Relaxed structures: R-3m SrZrN2(10-14) on Pbcn MgTe2O5(001)

3 cells of SrZrN2(10-14) on 1 of MgTe2O5(001), with [20-2-1] along [100]; the film is strained by +4.7% and +2.0% in the plane and −1.3% along its normal. The learned potential PET-MAD placed the film on the substrate, for up to three pairs of terminations. DFT then relaxed up to 6 Å on each side of the interface, with the rest of the substrate held and the rest of the film rigid, and the same atoms of each slab alone.

The interface (14 Mg, 60 N, 70 O, 30 Sr, 28 Te and 30 Zr atoms), relaxed in r2SCAN+rVV10:
232
Lattice="7.2171 0 0 0 10.5865 0 0 0 60.48" pbc="T T F"
Te 6.075 3.821 7.838
Te 4.749 9.116 7.835
O 4.499 4.698 8.18
O 6.326 9.992 8.177
O 5.9 2.233 8.83
O 4.917 7.529 8.828
O 0.078 4.672 9.055
O 3.526 9.963 9.054
Mg 0.074 0.663 9.374
Mg 3.531 5.957 9.374
O 1.459 2.101 9.585
O 2.141 7.391 9.59
O 2.524 4.588 10.419
O 1.083 9.883 10.421
Te 0.975 3.573 10.6
Te 2.631 8.864 10.602
Te 4.531 1.651 10.693
Te 6.293 6.943 10.693
O 6.136 0.743 11.029
O 4.688 6.036 11.031
O 4.928 3.147 11.763
O 5.9 8.439 11.766
O 3.588 0.653 12.152
Mg 3.588 4.689 12.183
O 0.022 5.948 12.15
Mg 0.018 9.984 12.183
O 2.184 3.142 12.574
O 1.425 8.435 12.574
O 1.075 0.698 13.357
O 2.534 5.991 13.357
Te 2.648 1.641 13.618
Te 0.96 6.934 13.618
Te 6.257 3.653 13.687
Te 4.569 8.946 13.687
O 4.683 4.596 13.948
O 6.142 9.889 13.948
O 5.841 2.166 14.742
O 4.985 7.459 14.742
Mg 0 0.598 15.137
O 0 4.642 15.137
Mg 3.609 5.891 15.137
O 3.609 9.936 15.137
O 1.376 2.166 15.532
O 2.232 7.459 15.532
O 2.534 4.596 16.327
O 1.075 9.889 16.327
Te 0.96 3.653 16.587
Te 2.648 8.946 16.587
Te 4.569 1.641 16.657
Te 6.257 6.934 16.657
O 6.142 0.698 16.917
O 4.683 5.991 16.917
O 4.985 3.128 17.712
O 5.841 8.421 17.712
O 3.609 0.651 18.107
Mg 3.609 4.695 18.107
O 0 5.944 18.107
Mg 0 9.989 18.107
O 2.232 3.128 18.502
O 1.376 8.421 18.502
O 1.075 0.698 19.297
O 2.534 5.991 19.297
Te 2.648 1.641 19.557
Te 6.257 3.653 19.626
Te 0.96 6.934 19.557
Te 4.569 8.946 19.626
O 4.683 4.596 19.887
O 6.142 9.889 19.887
O 5.841 2.166 20.681
O 4.985 7.459 20.681
Mg 0 0.598 21.077
O 0 4.642 21.077
Mg 3.609 5.891 21.077
O 3.609 9.936 21.077
O 1.376 2.166 21.472
O 2.232 7.459 21.472
O 2.534 4.596 22.266
O 1.075 9.889 22.266
Te 0.96 3.653 22.527
Te 2.648 8.946 22.527
Te 4.569 1.641 22.596
Te 6.257 6.934 22.596
O 4.721 5.915 22.806
O 6.146 0.691 22.898
O 5.731 8.379 23.617
O 4.971 3.092 23.668
O 3.462 0.652 23.931
Mg 3.677 4.685 24.021
Mg 7.113 9.851 23.995
O 0.015 5.965 24.163
O 1.303 8.39 24.395
O 2.31 3.232 24.661
O 1.078 0.873 25.434
O 2.573 6.138 25.437
Te 2.781 1.648 25.515
O 4.858 4.816 25.638
Te 0.893 6.949 25.592
Te 6.455 3.865 25.662
O 6.239 9.836 25.914
Te 4.503 9.261 26.339
O 0.134 5.12 26.741
Mg 6.857 0.917 26.773
Mg 3.93 5.924 26.862
O 5.918 2.598 26.991
O 4.65 7.684 27.357
O 2.511 2.277 27.722
O 4.487 10.349 27.871
O 3.526 4.747 28.369
Te 1.869 3.807 28.644
Te 1.443 9.916 28.607
O 0.235 0.836 28.658
O 0.087 8.613 28.928
Sr 4.62 1.861 29.134
Sr 4.873 8.754 29.84
N 2.129 9.958 30.392
N 2.17 3.223 30.478
Sr 4.308 5.112 30.646
N 2.027 6.472 30.849
Zr 0.2 1.446 30.913
Zr 0.744 8.007 30.913
N 6.282 3.219 30.979
N 5.974 0.024 31.093
Zr 0.496 4.931 31.143
N 6.357 6.615 31.052
Sr 2.75 10.238 32.868
N 0.559 1.294 32.961
N 0.502 8.403 33.007
Sr 2.621 3.061 33.078
N 0.568 4.832 33.12
Sr 2.682 6.67 33.244
Zr 6.148 10.297 33.158
Zr 5.989 3.192 33.264
Zr 6.114 6.882 33.251
N 4.656 1.482 33.447
N 4.613 4.879 33.35
N 4.671 8.432 33.373
N 6.086 3.268 35.434
N 6.086 6.797 35.434
N 6.086 10.326 35.434
Zr 4.535 1.299 35.594
Sr 0.915 1.444 35.606
Zr 4.535 4.828 35.594
Sr 0.915 4.973 35.606
Zr 4.535 8.356 35.594
Sr 0.915 8.502 35.606
N 2.953 3.297 35.776
N 2.953 6.826 35.776
N 2.953 10.355 35.776
N 4.449 1.504 37.841
N 4.449 5.033 37.841
N 4.449 8.562 37.841
Zr 2.898 3.063 38
Sr 6.495 3.209 38.013
Zr 2.898 6.592 38
Sr 6.495 6.738 38.013
Zr 2.898 10.121 38
Sr 6.495 10.267 38.013
N 1.316 1.533 38.183
N 1.316 5.061 38.183
N 1.316 8.59 38.183
N 2.812 3.268 40.248
N 2.812 6.797 40.248
N 2.812 10.326 40.248
Zr 1.261 1.299 40.407
Sr 4.858 1.444 40.42
Zr 1.261 4.828 40.407
Sr 4.858 4.973 40.42
Zr 1.261 8.356 40.407
Sr 4.858 8.502 40.42
N 6.897 3.297 40.59
N 6.897 6.826 40.59
N 6.897 10.355 40.59
N 1.176 1.504 42.655
N 1.176 5.033 42.655
N 1.176 8.562 42.655
Zr 6.842 3.063 42.814
Sr 3.222 3.209 42.827
Zr 6.842 6.592 42.814
Sr 3.222 6.738 42.827
Zr 6.842 10.121 42.814
Sr 3.222 10.267 42.827
N 5.26 1.533 42.996
N 5.26 5.061 42.996
N 5.26 8.59 42.996
N 6.756 3.268 45.062
N 6.756 6.797 45.062
N 6.756 10.326 45.062
Zr 5.205 1.299 45.221
Sr 1.585 1.444 45.233
Zr 5.205 4.828 45.221
Sr 1.585 4.973 45.233
Zr 5.205 8.356 45.221
Sr 1.585 8.502 45.233
N 3.623 3.297 45.403
N 3.623 6.826 45.403
N 3.623 10.355 45.403
N 5.12 1.504 47.468
N 5.12 5.033 47.468
N 5.12 8.562 47.468
Zr 3.568 3.063 47.628
Sr 7.165 3.209 47.64
Zr 3.568 6.592 47.628
Sr 7.165 6.738 47.64
Zr 3.568 10.121 47.628
Sr 7.165 10.267 47.64
N 1.987 1.533 47.81
N 1.987 5.061 47.81
N 1.987 8.59 47.81
N 3.458 3.15 49.904
N 3.458 6.679 49.904
N 3.458 10.208 49.904
Sr 5.478 1.321 50.03
Sr 5.478 4.85 50.03
Sr 5.478 8.379 50.03
Zr 1.981 1.564 50.064
Zr 1.981 5.093 50.064
Zr 1.981 8.621 50.064
N 0.306 3.041 50.191
N 0.306 6.57 50.191
N 0.306 10.099 50.191
N 1.841 1.553 52.231
N 1.841 5.081 52.231
N 1.841 8.61 52.231
Zr 0.188 3.005 52.255
Zr 0.188 6.534 52.255
Zr 0.188 10.063 52.255
N 5.977 1.46 52.457
N 5.977 4.989 52.457
N 5.977 8.518 52.457
Sr 3.789 3.258 52.633
Sr 3.789 6.787 52.633
Sr 3.789 10.316 52.633

The strained slab of R-3m SrZrN2(10-14) alone (60 N, 30 Sr and 30 Zr atoms), relaxed in r2SCAN+rVV10:
120
Lattice="7.2171 0 0 0 10.5865 0 0 0 35.84" pbc="T T F"
Sr 4.281 1.515 6.916
Sr 4.281 5.043 6.916
Sr 4.281 8.572 6.916
N 2.075 3.258 7.09
N 2.075 6.787 7.09
N 2.075 10.316 7.09
Zr 0.651 1.254 7.292
N 6.214 3.338 7.311
Zr 0.651 4.783 7.292
N 6.214 6.867 7.311
Zr 0.651 8.312 7.292
N 6.214 10.396 7.311
N 0.522 1.306 9.352
N 0.522 4.835 9.352
N 0.522 8.364 9.352
Sr 2.59 3.111 9.512
Zr 6.086 3.302 9.474
Sr 2.59 6.64 9.512
Zr 6.086 6.83 9.474
Sr 2.59 10.169 9.512
Zr 6.086 10.359 9.474
N 4.618 1.408 9.63
N 4.618 4.937 9.63
N 4.618 8.466 9.63
N 6.063 3.291 11.734
N 6.063 6.82 11.734
N 6.063 10.349 11.734
Zr 4.512 1.321 11.893
Sr 0.892 1.467 11.906
Zr 4.512 4.85 11.893
Sr 0.892 4.996 11.906
Zr 4.512 8.379 11.893
Sr 0.892 8.525 11.906
N 2.931 3.32 12.075
N 2.931 6.849 12.075
N 2.931 10.377 12.075
N 4.427 1.527 14.141
N 4.427 5.056 14.141
N 4.427 8.584 14.141
Zr 2.876 3.086 14.3
Sr 6.473 3.232 14.312
Zr 2.876 6.615 14.3
Sr 6.473 6.761 14.312
Zr 2.876 10.144 14.3
Sr 6.473 10.289 14.312
N 1.294 1.555 14.482
N 1.294 5.084 14.482
N 1.294 8.613 14.482
N 2.79 3.291 16.547
N 2.79 6.82 16.547
N 2.79 10.349 16.547
Zr 1.239 1.321 16.707
Sr 4.836 1.467 16.719
Zr 1.239 4.85 16.707
Sr 4.836 4.996 16.719
Zr 1.239 8.379 16.707
Sr 4.836 8.525 16.719
N 6.875 3.32 16.889
N 6.875 6.849 16.889
N 6.875 10.377 16.889
N 1.153 1.527 18.954
N 1.153 5.056 18.954
N 1.153 8.584 18.954
Zr 6.819 3.086 19.114
Sr 3.199 3.232 19.126
Zr 6.819 6.615 19.114
Sr 3.199 6.761 19.126
Zr 6.819 10.144 19.114
Sr 3.199 10.289 19.126
N 5.238 1.555 19.296
N 5.238 5.084 19.296
N 5.238 8.613 19.296
N 6.734 3.291 21.361
N 6.734 6.82 21.361
N 6.734 10.349 21.361
Zr 5.183 1.321 21.52
Sr 1.563 1.467 21.533
Zr 5.183 4.85 21.52
Sr 1.563 4.996 21.533
Zr 5.183 8.379 21.52
Sr 1.563 8.525 21.533
N 3.601 3.32 21.703
N 3.601 6.849 21.703
N 3.601 10.377 21.703
N 5.097 1.527 23.768
N 5.097 5.056 23.768
N 5.097 8.584 23.768
Zr 3.546 3.086 23.927
Sr 7.143 3.232 23.94
Zr 3.546 6.615 23.927
Sr 7.143 6.761 23.94
Zr 3.546 10.144 23.927
Sr 7.143 10.289 23.94
N 1.964 1.555 24.11
N 1.964 5.084 24.11
N 1.964 8.613 24.11
N 3.436 3.173 26.204
N 3.436 6.702 26.204
N 3.436 10.231 26.204
Sr 5.455 1.344 26.329
Sr 5.455 4.873 26.329
Sr 5.455 8.402 26.329
Zr 1.959 1.587 26.363
Zr 1.959 5.115 26.363
Zr 1.959 8.644 26.363
N 0.284 3.064 26.49
N 0.284 6.593 26.49
N 0.284 10.121 26.49
N 1.818 1.575 28.531
N 1.818 5.104 28.531
N 1.818 8.633 28.531
Zr 0.166 3.028 28.555
Zr 0.166 6.557 28.555
Zr 0.166 10.086 28.555
N 5.955 1.483 28.757
N 5.955 5.012 28.757
N 5.955 8.541 28.757
Sr 3.766 3.281 28.932
Sr 3.766 6.81 28.932
Sr 3.766 10.339 28.932
